Relaxed crystal structures

DyCrO3 (Pnma), relaxed in r2SCAN:
{"group": "Pnma", "cell": {"a": 5.526, "b": 7.527, "c": 5.226}, "sites": [["Dy", "4c", 0.0684, 0.25, 0.4815], ["Cr", "4a", 0, 0, 0], ["O", "4c", 0.4655, 0.25, 0.6059], ["O", "8d", 0.1985, 0.554, 0.6935]]}
